Relaxed structures from a DFT study of Mo(cyclo[C(CHCH3)CHCHCHCH])(EtCp) adsorbed on Mo(110)

They can include metastable forms and reference structures, such as a clean host or a free molecule. Learned potentials proposed many of the starting structures, and made any amorphous part.

A slab (C14H17Mo101), relaxed in rev-vdW-DF2 with the first 50 atoms held:
132
Lattice="13.6343 0 0 -4.5448 12.8545 0 0 0 25" pbc="T T F"
Mo 0 0 6
Mo 2.727 0 6
Mo 5.454 0 6
Mo 8.181 0 6
Mo 10.907 0 6
Mo -0.909 2.571 6
Mo 1.818 2.571 6
Mo 4.545 2.571 6
Mo 7.272 2.571 6
Mo 9.998 2.571 6
Mo -1.818 5.142 6
Mo 0.909 5.142 6
Mo 3.636 5.142 6
Mo 6.363 5.142 6
Mo 9.089 5.142 6
Mo -2.727 7.713 6
Mo 0 7.713 6
Mo 2.727 7.713 6
Mo 5.454 7.713 6
Mo 8.181 7.713 6
Mo -3.636 10.284 6
Mo -0.909 10.284 6
Mo 1.818 10.284 6
Mo 4.545 10.284 6
Mo 7.272 10.284 6
Mo 0.909 1.286 8.226
Mo 3.636 1.286 8.226
Mo 6.363 1.286 8.226
Mo 9.089 1.286 8.226
Mo 11.816 1.286 8.226
Mo 0 3.856 8.226
Mo 2.727 3.856 8.226
Mo 5.454 3.856 8.226
Mo 8.181 3.856 8.226
Mo 10.907 3.856 8.226
Mo -0.909 6.427 8.226
Mo 1.818 6.427 8.226
Mo 4.545 6.427 8.226
Mo 7.272 6.427 8.226
Mo 9.999 6.427 8.226
Mo -1.818 8.998 8.226
Mo 0.909 8.998 8.226
Mo 3.636 8.998 8.226
Mo 6.363 8.998 8.226
Mo 9.089 8.998 8.226
Mo -2.727 11.569 8.226
Mo 0 11.569 8.226
Mo 2.727 11.569 8.226
Mo 5.454 11.569 8.226
Mo 8.181 11.569 8.226
Mo 10.895 0.037 10.441
Mo 9.097 5.156 10.431
Mo 2.725 7.696 10.437
Mo 1.807 10.259 10.434
Mo 4.517 10.28 10.444
Mo 2.729 0.009 10.454
Mo -0.908 2.574 10.462
Mo 1.818 2.573 10.458
Mo 4.554 2.567 10.463
Mo 7.274 2.565 10.481
Mo 9.988 2.588 10.461
Mo -1.815 5.14 10.466
Mo 0.908 5.144 10.459
Mo 3.65 5.137 10.459
Mo 6.366 5.138 10.461
Mo -2.721 7.719 10.46
Mo -0.005 7.71 10.463
Mo 5.453 7.715 10.457
Mo 8.176 7.711 10.45
Mo -0.915 10.286 10.452
Mo 7.256 10.283 10.459
Mo 9.994 10.282 10.452
Mo 0.927 12.827 10.45
Mo 3.634 12.839 10.477
Mo 9.087 12.849 10.458
Mo 0.912 1.291 12.594
Mo 3.612 1.282 12.587
Mo 11.837 1.303 12.567
Mo 0.013 3.871 12.606
Mo 2.719 3.852 12.576
Mo 8.227 3.925 12.632
Mo 10.919 3.867 12.595
Mo -0.898 6.418 12.607
Mo 1.835 6.436 12.583
Mo 4.539 6.44 12.567
Mo 10.008 6.441 12.57
Mo 7.26 6.458 12.6
Mo -1.828 9.005 12.601
Mo 0.863 8.989 12.567
Mo 3.644 9.028 12.616
Mo 6.38 8.996 12.607
Mo 9.091 9.012 12.599
Mo -2.728 11.567 12.608
Mo -0.013 11.569 12.579
Mo 5.524 11.588 12.618
Mo 8.215 11.567 12.589
Mo 6.313 1.257 12.651
Mo 5.509 3.842 12.721
Mo 9.035 1.308 12.79
Mo 2.673 11.514 12.755
C 5.092 10.105 14.497
Mo 7.399 2.545 14.646
C 3.582 10.203 14.626
H 4.842 4.472 14.678
C 5.639 11.448 14.784
C 3.27 11.627 14.85
C 4.534 12.385 14.807
H 7.313 6.208 14.85
H 5.617 9.239 14.94
C 9.183 0.968 15.065
H 11.362 1.164 15.138
C 5.611 3.857 15.228
H 3.022 9.457 15.204
H 6.593 11.613 15.287
H 4.5 1.915 15.534
H 2.459 11.945 15.512
C 10.469 1.443 15.736
H 8.322 1.173 15.784
H 10.488 2.537 15.835
C 5.34 2.555 15.793
C 6.754 4.422 15.922
C 7.221 5.84 15.901
H 5.274 6.782 16.181
H 8.242 5.902 16.309
H 6.662 7.807 16.64
H 10.605 0.989 16.737
C 6.271 6.778 16.651
C 6.335 2.296 16.765
C 7.203 3.431 16.839
H 6.429 1.382 17.348
H 8.063 3.535 17.499
H 6.153 6.465 17.7

A slab (C14H17Mo101), relaxed in rev-vdW-DF2 with the first 50 atoms held:
132
Lattice="13.6343 0 0 -4.5448 12.8545 0 0 0 25" pbc="T T F"
Mo 0 0 6
Mo 2.727 0 6
Mo 5.454 0 6
Mo 8.181 0 6
Mo 10.907 0 6
Mo -0.909 2.571 6
Mo 1.818 2.571 6
Mo 4.545 2.571 6
Mo 7.272 2.571 6
Mo 9.998 2.571 6
Mo -1.818 5.142 6
Mo 0.909 5.142 6
Mo 3.636 5.142 6
Mo 6.363 5.142 6
Mo 9.089 5.142 6
Mo -2.727 7.713 6
Mo 0 7.713 6
Mo 2.727 7.713 6
Mo 5.454 7.713 6
Mo 8.181 7.713 6
Mo -3.636 10.284 6
Mo -0.909 10.284 6
Mo 1.818 10.284 6
Mo 4.545 10.284 6
Mo 7.272 10.284 6
Mo 0.909 1.286 8.226
Mo 3.636 1.286 8.226
Mo 6.363 1.286 8.226
Mo 9.089 1.286 8.226
Mo 11.816 1.286 8.226
Mo 0 3.856 8.226
Mo 2.727 3.856 8.226
Mo 5.454 3.856 8.226
Mo 8.181 3.856 8.226
Mo 10.907 3.856 8.226
Mo -0.909 6.427 8.226
Mo 1.818 6.427 8.226
Mo 4.545 6.427 8.226
Mo 7.272 6.427 8.226
Mo 9.999 6.427 8.226
Mo -1.818 8.998 8.226
Mo 0.909 8.998 8.226
Mo 3.636 8.998 8.226
Mo 6.363 8.998 8.226
Mo 9.089 8.998 8.226
Mo -2.727 11.569 8.226
Mo 0 11.569 8.226
Mo 2.727 11.569 8.226
Mo 5.454 11.569 8.226
Mo 8.181 11.569 8.226
Mo 5.471 -0.001 10.438
Mo 4.543 2.56 10.449
Mo 0.904 5.13 10.417
Mo 10.901 7.713 10.442
Mo -0.91 10.265 10.444
Mo 4.554 10.302 10.424
Mo 0.005 0 10.461
Mo 10.913 0.005 10.464
Mo 1.822 2.57 10.462
Mo 7.267 2.571 10.452
Mo 9.996 2.571 10.462
Mo 12.721 2.568 10.463
Mo 3.627 5.14 10.454
Mo 6.345 5.149 10.473
Mo 9.088 5.149 10.46
Mo 11.813 5.143 10.463
Mo -0.006 7.705 10.461
Mo 2.727 7.718 10.461
Mo 5.458 7.718 10.459
Mo 8.194 7.709 10.451
Mo 1.827 10.289 10.474
Mo 7.276 10.283 10.463
Mo 9.998 10.281 10.463
Mo -1.814 12.847 10.466
Mo 3.643 12.852 10.462
Mo 6.388 9.036 12.544
Mo 0.914 1.266 12.6
Mo 3.628 1.283 12.586
Mo 6.369 1.313 12.565
Mo 9.092 1.28 12.601
Mo 11.823 1.286 12.609
Mo -0.009 3.848 12.573
Mo 2.688 3.845 12.57
Mo 10.887 3.846 12.61
Mo 5.47 3.851 12.622
Mo 8.202 3.852 12.593
Mo -0.923 6.396 12.566
Mo 1.805 6.409 12.637
Mo 7.294 6.41 12.643
Mo 9.998 6.439 12.593
Mo -1.789 9.036 12.645
Mo 3.681 8.995 12.625
Mo 9.109 8.999 12.592
Mo 2.739 11.543 12.626
Mo -2.742 11.564 12.634
Mo 5.457 11.582 12.583
Mo 8.207 11.58 12.61
Mo 0.016 11.613 12.663
Mo 4.605 6.441 12.8
Mo 0.872 8.972 12.777
Mo 2.634 7.716 14.542
C 5.782 6.333 14.649
C -0.637 9.158 14.62
C -1.234 10.558 14.582
C 1.12 10.769 14.602
H 5.628 4.1 14.744
C 5.044 5.062 14.715
H 6.894 6.344 14.825
C -0.135 11.517 14.796
C 0.836 9.322 14.979
H 2.066 11.2 14.983
H 2.381 3.849 15.126
H -2.182 10.759 15.105
H -1.16 8.376 15.182
C 4.913 7.304 15.346
H -0.225 12.39 15.442
C 3.93 5.221 15.636
H 5.284 8.291 15.63
H 4.343 2.428 15.761
C 2.995 4.128 16.022
C 3.921 6.551 16.108
C 1.457 8.69 16.146
H 0.171 6.94 16.41
C 3.686 2.858 16.534
H 2.097 9.375 16.723
H 2.936 2.098 16.794
H 2.267 4.505 16.758
H 3.425 6.876 17.023
C 0.63 7.749 17.001
H 4.295 3.068 17.425
H -0.188 8.28 17.524
H 1.253 7.274 17.773

A slab (C14H17Mo101), relaxed in rev-vdW-DF2 with the first 50 atoms held:
132
Lattice="13.6343 0 0 -4.5448 12.8545 0 0 0 25" pbc="T T F"
Mo 0 0 6
Mo 2.727 0 6
Mo 5.454 0 6
Mo 8.181 0 6
Mo 10.907 0 6
Mo -0.909 2.571 6
Mo 1.818 2.571 6
Mo 4.545 2.571 6
Mo 7.272 2.571 6
Mo 9.998 2.571 6
Mo -1.818 5.142 6
Mo 0.909 5.142 6
Mo 3.636 5.142 6
Mo 6.363 5.142 6
Mo 9.089 5.142 6
Mo -2.727 7.713 6
Mo 0 7.713 6
Mo 2.727 7.713 6
Mo 5.454 7.713 6
Mo 8.181 7.713 6
Mo -3.636 10.284 6
Mo -0.909 10.284 6
Mo 1.818 10.284 6
Mo 4.545 10.284 6
Mo 7.272 10.284 6
Mo 0.909 1.286 8.226
Mo 3.636 1.286 8.226
Mo 6.363 1.286 8.226
Mo 9.089 1.286 8.226
Mo 11.816 1.286 8.226
Mo 0 3.856 8.226
Mo 2.727 3.856 8.226
Mo 5.454 3.856 8.226
Mo 8.181 3.856 8.226
Mo 10.907 3.856 8.226
Mo -0.909 6.427 8.226
Mo 1.818 6.427 8.226
Mo 4.545 6.427 8.226
Mo 7.272 6.427 8.226
Mo 9.999 6.427 8.226
Mo -1.818 8.998 8.226
Mo 0.909 8.998 8.226
Mo 3.636 8.998 8.226
Mo 6.363 8.998 8.226
Mo 9.089 8.998 8.226
Mo -2.727 11.569 8.226
Mo 0 11.569 8.226
Mo 2.727 11.569 8.226
Mo 5.454 11.569 8.226
Mo 8.181 11.569 8.226
Mo 2.726 0.004 10.448
Mo 8.186 0.008 10.441
Mo 1.807 2.555 10.428
Mo 5.46 7.723 10.424
Mo 1.826 10.287 10.441
Mo 9.995 10.284 10.447
Mo 5.446 0.005 10.456
Mo 4.536 2.579 10.46
Mo 7.256 2.574 10.462
Mo 9.998 2.571 10.459
Mo 12.718 2.572 10.463
Mo 0.916 5.129 10.451
Mo 3.629 5.143 10.475
Mo 6.356 5.138 10.457
Mo 9.092 5.14 10.457
Mo -1.815 5.151 10.463
Mo -2.727 7.72 10.459
Mo 0.027 7.696 10.483
Mo 2.715 7.735 10.483
Mo 8.179 7.704 10.455
Mo -0.886 10.267 10.478
Mo 4.555 10.289 10.455
Mo 7.278 10.284 10.453
Mo 6.358 12.853 10.463
Mo 9.077 12.852 10.452
Mo 0.89 1.279 12.578
Mo 3.621 1.267 12.603
Mo 6.349 1.278 12.561
Mo 9.093 1.298 12.595
Mo 11.796 1.279 12.605
Mo -0.02 3.834 12.579
Mo 2.686 3.789 12.635
Mo 8.181 3.851 12.575
Mo 10.89 3.852 12.605
Mo -0.927 6.417 12.564
Mo 7.299 6.428 12.588
Mo 9.993 6.412 12.592
Mo 4.59 6.457 12.638
Mo 3.718 8.947 12.595
Mo -1.877 8.99 12.57
Mo 6.382 8.992 12.585
Mo 9.077 8.998 12.608
Mo -2.773 11.562 12.587
Mo -0.097 11.591 12.586
Mo 2.728 11.595 12.551
Mo 5.464 11.572 12.584
Mo 8.18 11.567 12.608
Mo 5.396 3.87 12.72
Mo 1.818 6.346 12.774
Mo 0.95 9.073 12.894
Mo 3.489 5.236 14.641
H 6.051 3.292 14.688
C 2.369 9.05 14.693
C 1.775 10.363 14.708
H 3.458 8.846 14.817
H 3.549 1.588 14.906
C 1.336 8.053 14.934
C 0.36 10.189 14.863
H 2.323 11.313 14.857
C 0.087 8.779 15.013
H -0.372 10.991 15.028
C 1.562 6.606 15.089
C 5.286 3.924 15.226
H -0.529 5.96 15.199
H -0.88 8.362 15.295
H 6.401 5.871 15.475
C 5.562 5.239 15.756
C 0.411 5.873 15.78
H 2.466 6.569 15.784
C 4.152 3.375 15.945
H 0.615 4.796 15.855
C 3.687 1.956 15.95
H 5.643 1.013 16.147
H 2.684 1.896 16.404
C 4.671 1.028 16.667
C 4.579 5.522 16.734
H -0.263 12.853 16.693
C 3.715 4.387 16.846
H 0.212 6.273 16.793
H 4.495 6.449 17.299
H 2.862 4.298 17.517
H 4.844 1.356 17.703

A slab (C14H17Mo101), relaxed in rev-vdW-DF2 with the first 50 atoms held:
132
Lattice="13.6343 0 0 -4.5448 12.8545 0 0 0 25" pbc="T T F"
Mo 0 0 6
Mo 2.727 0 6
Mo 5.454 0 6
Mo 8.181 0 6
Mo 10.907 0 6
Mo -0.909 2.571 6
Mo 1.818 2.571 6
Mo 4.545 2.571 6
Mo 7.272 2.571 6
Mo 9.998 2.571 6
Mo -1.818 5.142 6
Mo 0.909 5.142 6
Mo 3.636 5.142 6
Mo 6.363 5.142 6
Mo 9.089 5.142 6
Mo -2.727 7.713 6
Mo 0 7.713 6
Mo 2.727 7.713 6
Mo 5.454 7.713 6
Mo 8.181 7.713 6
Mo -3.636 10.284 6
Mo -0.909 10.284 6
Mo 1.818 10.284 6
Mo 4.545 10.284 6
Mo 7.272 10.284 6
Mo 0.909 1.286 8.226
Mo 3.636 1.286 8.226
Mo 6.363 1.286 8.226
Mo 9.089 1.286 8.226
Mo 11.816 1.286 8.226
Mo 0 3.856 8.226
Mo 2.727 3.856 8.226
Mo 5.454 3.856 8.226
Mo 8.181 3.856 8.226
Mo 10.907 3.856 8.226
Mo -0.909 6.427 8.226
Mo 1.818 6.427 8.226
Mo 4.545 6.427 8.226
Mo 7.272 6.427 8.226
Mo 9.999 6.427 8.226
Mo -1.818 8.998 8.226
Mo 0.909 8.998 8.226
Mo 3.636 8.998 8.226
Mo 6.363 8.998 8.226
Mo 9.089 8.998 8.226
Mo -2.727 11.569 8.226
Mo 0 11.569 8.226
Mo 2.727 11.569 8.226
Mo 5.454 11.569 8.226
Mo 8.181 11.569 8.226
Mo 2.734 0.013 10.435
Mo 1.818 2.567 10.449
Mo 11.796 5.126 10.426
Mo 5.454 7.715 10.45
Mo 8.17 7.691 10.424
Mo -0.893 10.306 10.433
Mo 1.835 10.305 10.418
Mo 5.456 0.01 10.469
Mo 8.187 0.006 10.461
Mo -0.901 2.566 10.453
Mo 4.545 2.579 10.46
Mo 7.273 2.572 10.466
Mo 10 2.565 10.464
Mo 6.35 5.136 10.457
Mo 9.079 5.138 10.46
Mo 0.893 5.162 10.488
Mo 3.616 5.155 10.469
Mo -0.007 7.719 10.459
Mo 2.727 7.709 10.46
Mo 10.908 7.695 10.479
Mo -3.625 10.279 10.474
Mo 4.547 10.279 10.457
Mo 7.282 10.28 10.459
Mo -4.535 12.842 10.465
Mo 6.38 12.842 10.466
Mo 0.921 1.294 12.595
Mo 3.633 1.294 12.587
Mo 6.378 1.305 12.607
Mo 9.09 1.275 12.607
Mo 11.83 1.266 12.577
Mo 0.027 3.815 12.572
Mo 8.162 3.843 12.592
Mo 10.906 3.816 12.566
Mo 2.72 3.871 12.605
Mo 5.437 3.856 12.603
Mo 4.518 6.433 12.607
Mo 7.257 6.41 12.579
Mo 9.968 6.445 12.625
Mo 9.027 8.92 12.625
Mo 0.949 9.003 12.565
Mo 3.654 8.992 12.579
Mo 6.34 8.982 12.588
Mo 0.018 11.6 12.583
Mo 2.751 11.585 12.568
Mo 5.472 11.565 12.58
Mo -0.95 6.365 12.693
Mo 1.78 6.442 12.726
Mo -1.785 9.062 12.711
Mo 8.241 11.526 12.727
Mo -2.689 11.612 12.655
Mo -3.448 10.03 14.627
C 11.373 6.166 14.653
C 0.935 8.149 14.722
C -0.074 9.224 14.67
H 7.649 12.005 14.738
H 10.359 6.655 14.761
C 0.207 6.864 14.76
C -1.226 7.169 14.79
C -1.438 8.644 14.832
H 10.82 4.066 15.026
H 0.143 10.197 15.122
C 8.405 11.345 15.25
H 0.615 5.999 15.29
H 1.853 8.291 15.294
H -1.153 4.49 15.513
C 11.454 4.875 15.451
H 7.274 9.408 15.479
H -2.002 9.014 15.746
C 8.129 10.023 15.754
H -3.636 12.831 15.833
C -4.072 11.842 15.952
H 11.082 5.029 16.483
C 9.115 9.688 16.722
C -3.638 10.82 16.84
H 8.747 7.598 16.889
H -2.42 7.802 17.416
C 9.115 8.419 17.529
H -2.77 10.884 17.492
C 10.447 8.031 18.17
H 8.358 8.536 18.326
H 10.322 7.135 18.794
H -2.8 8.831 18.818
